Relaxed surfaces of Tm2S3 (R-3c)

Miller indices refer to the conventional cell with roughly a = 6.8 Å, c = 18.2 Å. A slab's termination, or an adsorbate's site, needn't be the most stable one. Unless it was free, the lattice is the bulk crystal's, which may come from another functional.

A (01-12) slab (18 S and 12 Tm atoms), relaxed in r2SCAN:
30
Lattice="6.7651 0 0 0 7.2365 0 0 0 28.1547" pbc="T T F"
S 2.344 1.106 7.674
S 1.039 4.725 7.674
Tm 0.192 2.324 8.339
Tm 3.191 5.942 8.339
S 5.416 0.209 9.009
S 4.732 3.827 9.009
Tm 3.428 1.761 10.046
Tm 6.72 5.379 10.046
S 1.059 2.864 10.708
S 2.324 6.482 10.708
S 4.418 1.63 12.553
S 5.73 5.248 12.553
Tm 6.75 2.768 13.132
Tm 3.397 6.386 13.132
S 1.338 0.684 14.077
S 2.044 4.302 14.077
Tm 3.397 2.219 15.023
Tm 6.75 5.837 15.023
S 5.73 3.357 15.602
S 4.418 6.975 15.602
S 2.324 2.122 17.447
S 1.059 5.741 17.447
Tm 6.72 3.226 18.108
Tm 3.428 6.844 18.108
S 5.416 1.159 19.146
S 4.732 4.777 19.146
Tm 3.191 2.662 19.815
Tm 0.192 6.281 19.815
S 2.344 0.262 20.481
S 1.039 3.88 20.481

A (0001) slab (18 S and 12 Tm atoms), relaxed in r2SCAN:
30
Lattice="6.7651 0 0 -3.3826 5.8588 0 0 0 32.9867" pbc="T T F"
S 2.317 0.099 8.794
S 5.52 1.957 8.794
S 2.31 3.802 8.794
Tm 0 0 9.855
Tm 0 3.906 9.909
Tm 3.383 1.953 10.256
S 0.955 1.989 11.804
S -2.138 4.037 11.804
S 1.183 5.692 11.804
Tm 0 0 13.324
Tm 0 3.906 13.553
S -0.992 1.843 14.998
S 2.283 4.078 14.998
S -1.291 5.797 14.998
Tm 3.383 1.953 16.147
Tm 0 0 16.839
S 4.375 0.11 17.989
S 1.291 2.015 17.989
S 4.482 3.734 17.989
Tm 0 3.906 19.434
Tm 3.383 1.953 19.663
S -1.183 2.12 21.183
S 2.138 3.774 21.183
S -0.955 5.823 21.183
Tm 0 0 22.73
Tm 3.383 1.953 23.131
Tm 0 3.906 23.078
S 1.065 1.853 24.193
S -2.31 4.009 24.193
S 1.245 5.855 24.193

A (12-32) slab (30 S and 20 Tm atoms), relaxed in r2SCAN:
50
Lattice="9.9063 0 0 3.9537 11.3256 0 0 0 26.5183" pbc="T T F"
S 9.985 9.648 7.688
S 8.844 0.317 8.316
S 2.316 2.589 8.645
Tm 12.444 9.008 8.673
Tm 7.844 8.976 8.919
S 11.899 6.57 9.161
S 5.218 8.981 9.203
Tm 6.497 0.266 9.447
Tm 1.268 0.498 9.49
S 5.472 5.074 9.813
S 7.891 11.132 10.243
Tm 2.953 4.356 10.314
S 8.217 7.137 10.574
Tm 7.754 4.528 10.953
S 11.424 9.693 11.004
S 7.091 2.014 11.334
Tm 5.49 7.147 11.412
Tm 10.767 7.087 11.501
S 10.336 4.412 11.569
S 0.734 0.561 12.033
S 3.54 2.741 12.516
S 3.231 6.488 12.522
Tm 3.346 0.049 12.834
Tm 8.179 0.045 12.978
S 6.724 5.299 13.188
S 6.47 8.862 13.33
Tm 1.061 2.791 13.54
Tm 5.894 2.786 13.684
S 5.7 0.095 14.002
S 9.963 7.674 13.997
S 8.506 2.275 14.485
S 12.764 9.75 14.95
Tm 12.333 7.074 15.017
Tm 7.704 7.014 15.106
S 2.149 0.822 15.184
S 1.769 4.468 15.514
Tm 5.44 9.633 15.565
S 4.976 7.024 15.944
Tm 10.241 9.806 16.205
S 5.303 3.029 16.275
S 7.722 9.088 16.705
Tm 7.972 2.338 17.028
Tm 2.743 2.57 17.071
S 7.976 5.18 17.316
S 11.201 7.591 17.357
Tm 5.35 5.186 17.599
Tm 10.656 5.153 17.846
S 6.924 0.246 17.873
S 10.302 2.519 18.202
S 3.208 4.514 18.83

A (11-20) slab (24 S and 16 Tm atoms), relaxed in r2SCAN:
40
Lattice="7.2365 0 0 0.9121 9.8642 0 0 0 28.1109" pbc="T T F"
S 4.302 7.398 7.695
S 1.184 1.007 8.04
S 6.509 3.925 8.04
Tm 6.15 6.342 9.018
Tm 2.455 8.455 9.018
Tm 6.088 1.506 9.108
Tm 1.604 3.426 9.108
S 1.604 5.967 9.901
S 7.001 8.829 9.901
S 3.846 2.466 10.297
S 0.228 2.466 11.157
S 5.226 5.901 11.4
S 3.378 8.896 11.4
Tm 2.707 6.424 12.32
Tm 5.898 8.372 12.32
Tm 2.375 1.467 12.387
Tm 5.317 3.466 12.387
S 4.845 0.961 13.379
S 2.847 3.971 13.379
S 0.684 7.398 13.727
S 4.302 7.398 14.383
S 1.227 0.961 14.732
S 6.466 3.971 14.732
Tm 5.993 1.467 15.724
Tm 1.699 3.466 15.724
Tm 6.325 6.424 15.791
Tm 2.28 8.372 15.791
S 1.608 5.901 16.711
S 6.997 8.896 16.711
S 3.846 2.466 16.954
S 0.228 2.466 17.814
S 5.222 5.967 18.21
S 3.383 8.829 18.21
Tm 2.47 1.506 19.002
Tm 5.223 3.426 19.002
Tm 2.531 6.342 19.093
Tm 6.073 8.455 19.093
S 4.802 1.007 20.071
S 2.89 3.925 20.071
S 0.684 7.398 20.416

A (11-23) slab (24 S and 16 Tm atoms), relaxed in r2SCAN with the first 18 atoms held:
40
Lattice="7.2365 0 0 3.1622 11.2828 0 0 0 26.8431" pbc="T T F"
S 3.344 3.119 11.518
S 4.302 7.09 11.786
Tm 2.772 9.364 11.8
S 5.261 10.511 11.786
S 6.962 4.317 12.1
Tm 2.214 5.464 12.086
S 7.921 7.737 12.1
S 5.717 0.426 12.368
Tm 3.228 1.123 13.279
Tm 5.832 8.506 13.565
S 3.344 9.204 14.475
S 1.14 1.892 14.743
S 2.099 5.313 14.743
Tm 6.847 4.166 14.757
Tm 6.288 0.266 15.043
S 4.758 2.539 15.057
S 6.962 10.401 15.057
S 5.717 6.51 15.325
Tm 8.732 7.887 8.339
S 6.31 8.31 8.521
S 4.262 0.988 8.743
S 5.236 4.385 8.79
S 0.779 1.693 8.873
Tm 2.889 3.183 9.013
S 2.922 9.675 9.197
Tm 5.374 10.787 9.245
S 1.601 5.592 9.33
Tm 6.251 6.182 10.306
Tm 5.952 2.315 10.361
Tm 2.81 3.448 16.537
Tm 3.109 7.315 16.482
S 7.46 4.038 17.513
Tm 6.849 10.125 17.598
S 9.301 11.238 17.646
Tm 6.172 6.447 17.83
S 8.282 7.936 17.97
S 3.825 5.245 18.053
S 4.799 8.642 18.1
S 2.751 1.32 18.322
Tm 7.565 1.743 18.504
